Relaxed structures: I-4 ZnAl2Te4(100) on F-43m CdS(100)

1 cell of ZnAl2Te4(100) on 4 of CdS(100), with [010] along [001]; the film is strained by −0.9% and −2.4% in the plane and +1.7% along its normal. The learned potential PET-MAD placed the film on the substrate, for up to three pairs of terminations. DFT then relaxed up to 6 Å on each side of the interface, with the rest of the substrate held and the rest of the film rigid, and the same atoms of each slab alone.

The interface (12 Al, 32 Cd, 32 S, 24 Te and 6 Zn atoms), relaxed in r2SCAN+rVV10:
106
Lattice="4.1451 4.1451 0 -8.2902 8.2902 0 0 0 56" pbc="T T F"
S 1.972 4.136 6.911
S -2.173 8.281 6.911
Cd 2.097 2.537 8.67
Cd 2.101 5.748 8.658
Cd -2.048 6.682 8.67
Cd -2.044 9.894 8.658
S 0.008 2.068 10.073
S -4.137 6.213 10.073
S 0.016 6.221 10.069
S -4.129 10.366 10.069
Cd -4.126 4.144 11.547
Cd -0.021 4.146 11.541
Cd -8.271 8.289 11.547
Cd -4.167 8.291 11.541
S -2.072 4.145 12.999
S 2.072 4.145 12.999
S -6.218 8.29 12.999
S -2.072 8.29 12.999
Cd -2.072 2.072 14.465
Cd 2.072 2.072 14.465
Cd -6.218 6.218 14.465
Cd -2.072 6.218 14.465
S 0 2.072 15.93
S -4.145 6.218 15.93
S 0 6.218 15.93
S -4.145 10.363 15.93
Cd 0 0 17.396
Cd -4.145 4.145 17.396
Cd 0 4.145 17.396
Cd -4.145 8.29 17.396
S -2.072 4.145 18.861
S 2.072 4.145 18.861
S -6.218 8.29 18.861
S -2.072 8.29 18.861
Cd -2.072 2.072 20.327
Cd 2.072 2.072 20.327
Cd -6.218 6.218 20.327
Cd -2.072 6.218 20.327
S 0 2.072 21.792
S -4.145 6.218 21.792
S 0 6.218 21.792
S -4.145 10.363 21.792
Cd 0 0 23.258
Cd -4.145 4.145 23.258
Cd 0 4.145 23.258
Cd -4.145 8.29 23.258
S -2.072 4.145 24.723
S 2.072 4.145 24.723
S -6.218 8.29 24.723
S -2.072 8.29 24.723
Cd -2.053 2.063 26.192
Cd 2.035 2.084 26.184
Cd -2.037 6.229 26.18
Cd -2.094 10.351 26.16
S -4.154 6.226 27.599
S 0.018 6.217 27.65
S -4.157 10.348 27.626
S -0.001 2.067 27.675
Cd -4.321 8.276 29.049
Cd 4.095 4.11 29.124
Cd -3.921 4.164 29.053
Cd -0.013 4.143 29.184
S -2.062 4.229 30.722
Te -2.067 8.303 30.707
S -6.236 8.219 30.766
Te 2.081 4.248 30.922
Al -2.092 5.981 32.082
Al -6.214 6.397 32.142
Zn -6.208 10.25 32.093
Te -0.154 2.013 33.546
Te 0.1 6.168 33.513
Te -4.119 6.329 33.694
Te -4.102 10.183 33.724
Al -0.031 4.099 35.129
Al 4.1 4.103 35.146
Zn -0.06 8.241 35.137
Te -6.134 8.247 36.577
Te -2.25 8.239 36.595
Te 2.034 4.24 36.728
Te -2.104 3.98 36.751
Zn 2.03 2.039 38.192
Al -2.109 6.172 38.192
Al -2.116 10.322 38.184
Te -0.177 2.021 39.65
Te 0.084 6.174 39.631
Te -4.184 6.313 39.782
Te -4.176 10.198 39.805
Al -0.044 4.104 41.238
Zn -0.043 8.257 41.246
Al -4.182 12.39 41.246
Te -6.134 8.247 42.685
Te -2.25 8.239 42.704
Te 2.034 4.24 42.836
Te -2.104 3.98 42.859
Al -2.108 6.181 44.303
Zn -6.256 10.31 44.294
Al -2.103 10.321 44.282
Te -0.168 2.158 45.73
Te 0.086 6.055 45.718
Te -4.188 6.318 45.908
Te -4.157 10.157 45.947
Al 3.498 4.14 46.981
Zn -3.563 4.047 47.064
Al -0.107 4.131 47.586
Te 2.059 3.999 49.021
Te -2.135 4.224 49.107

The strained slab of I-4 ZnAl2Te4(100) alone (12 Al, 24 Te and 6 Zn atoms), relaxed in r2SCAN+rVV10:
42
Lattice="4.1451 4.1451 0 -8.2902 8.2902 0 0 0 32" pbc="T T F"
Te -6.408 8.28 6.605
Te -1.997 8.221 6.693
Al -2.143 10.396 8.115
Zn -6.179 9.714 8.638
Al -2.165 6.781 8.722
Te -0.181 2.034 9.796
Te 0.118 6.147 9.761
Te -4.317 6.29 9.977
Te -4.052 10.197 9.999
Al -0.042 4.092 11.418
Al 4.095 4.1 11.407
Zn -0.024 8.241 11.424
Te -6.135 8.248 12.856
Te -2.25 8.24 12.875
Te -2.105 3.981 13.03
Te 2.033 4.241 13.007
Zn 2.029 2.04 14.471
Al -2.11 6.173 14.472
Al -2.117 10.323 14.463
Te -0.178 2.022 15.929
Te 0.083 6.175 15.911
Te -4.185 6.314 16.062
Te -4.177 10.199 16.085
Al -0.045 4.105 17.518
Zn -0.044 8.258 17.526
Al -4.183 12.391 17.526
Te -6.135 8.248 18.965
Te -2.25 8.24 18.983
Te -2.105 3.981 19.139
Te 2.033 4.241 19.116
Al -2.108 6.182 20.582
Zn -6.257 10.31 20.574
Al -2.104 10.322 20.562
Te -0.169 2.159 22.009
Te 0.085 6.056 21.997
Te -4.189 6.319 22.187
Te -4.158 10.158 22.226
Zn -3.564 4.048 23.343
Al 3.497 4.141 23.26
Al -0.108 4.132 23.865
Te 2.059 3.999 25.3
Te -2.136 4.225 25.387

The interface (12 Al, 32 Cd, 32 S, 24 Te and 6 Zn atoms), relaxed in r2SCAN+rVV10:
106
Lattice="4.1451 4.1451 0 -8.2902 8.2902 0 0 0 56" pbc="T T F"
Cd 0.002 8.282 6.965
Cd -4.143 12.427 6.965
S -1.817 4.143 7.166
S 1.823 4.144 7.169
S -5.963 8.288 7.166
S -2.323 8.289 7.169
Cd -2.072 2.071 8.659
Cd -6.217 6.216 8.659
Cd -2.072 6.214 8.656
Cd -6.217 10.359 8.656
S 0.001 2.061 10.142
S -4.144 6.206 10.142
S 0 6.23 10.141
S -4.145 10.375 10.141
Cd 0 0 11.591
Cd -4.145 4.145 11.591
Cd 0 4.145 11.591
Cd -4.145 8.29 11.591
S -2.072 4.145 13.057
S 2.072 4.145 13.057
S -6.218 8.29 13.057
S -2.072 8.29 13.057
Cd -2.072 2.072 14.522
Cd 2.072 2.072 14.522
Cd -6.218 6.218 14.522
Cd -2.072 6.218 14.522
S 0 2.072 15.988
S -4.145 6.218 15.988
S 0 6.218 15.988
S -4.145 10.363 15.988
Cd 0 0 17.453
Cd -4.145 4.145 17.453
Cd 0 4.145 17.453
Cd -4.145 8.29 17.453
S -2.072 4.145 18.919
S 2.072 4.145 18.919
S -6.218 8.29 18.919
S -2.072 8.29 18.919
Cd -2.072 2.072 20.384
Cd 2.072 2.072 20.384
Cd -6.218 6.218 20.384
Cd -2.072 6.218 20.384
S 0 2.072 21.85
S -4.145 6.218 21.85
S 0 6.218 21.85
S -4.145 10.363 21.85
Cd 0 0 23.316
Cd -4.145 4.145 23.316
Cd 0 4.145 23.316
Cd -4.145 8.29 23.316
S 2.054 4.115 24.783
S -2.057 4.192 24.786
S -6.21 8.252 24.762
S -2.079 8.32 24.761
Cd -2.078 2.082 26.183
Cd -6.164 10.291 26.24
Cd -2.125 6.299 26.261
Cd -2.071 10.353 26.295
S -0.014 1.826 27.705
S 0.012 6.478 27.73
S -4.148 10.578 27.736
Cd 0.006 4.15 27.835
S -4.14 6.005 27.759
Cd -4.234 8.296 28.544
Te -1.685 8.327 30.336
Te -6.623 8.366 30.327
Al -6.2 6.316 31.806
Al -2.085 6.852 32.34
Zn -6.078 9.831 32.3
Te -0.101 2.132 33.448
Te 0.195 6.228 33.407
Te -4.221 6.388 33.635
Te -3.969 10.269 33.678
Al 0.028 0.053 35.06
Zn -4.091 4.172 35.072
Al 0.034 4.184 35.073
Te -6.057 8.332 36.511
Te -2.172 8.323 36.53
Te -2.027 4.065 36.685
Te 2.111 4.325 36.662
Zn 2.107 2.124 38.126
Al -6.184 6.261 38.118
Al -2.032 6.257 38.126
Te -0.1 2.106 39.584
Te 0.161 6.259 39.566
Te -4.107 6.397 39.717
Te -4.099 10.283 39.739
Al 0.04 0.039 41.181
Zn -4.111 4.196 41.181
Al 0.033 4.189 41.173
Te -6.057 8.332 42.62
Te -2.172 8.323 42.638
Te -2.027 4.065 42.794
Te 2.111 4.325 42.771
Al -6.171 6.26 44.216
Al -2.03 6.266 44.237
Zn -6.179 10.394 44.228
Te -0.091 2.243 45.664
Te 0.163 6.14 45.652
Te -4.111 6.403 45.842
Te -4.08 10.241 45.881
Al 3.575 4.224 46.915
Zn -3.486 4.132 46.998
Al -0.03 4.216 47.52
Te 2.137 4.083 48.955
Te -2.058 4.309 49.041
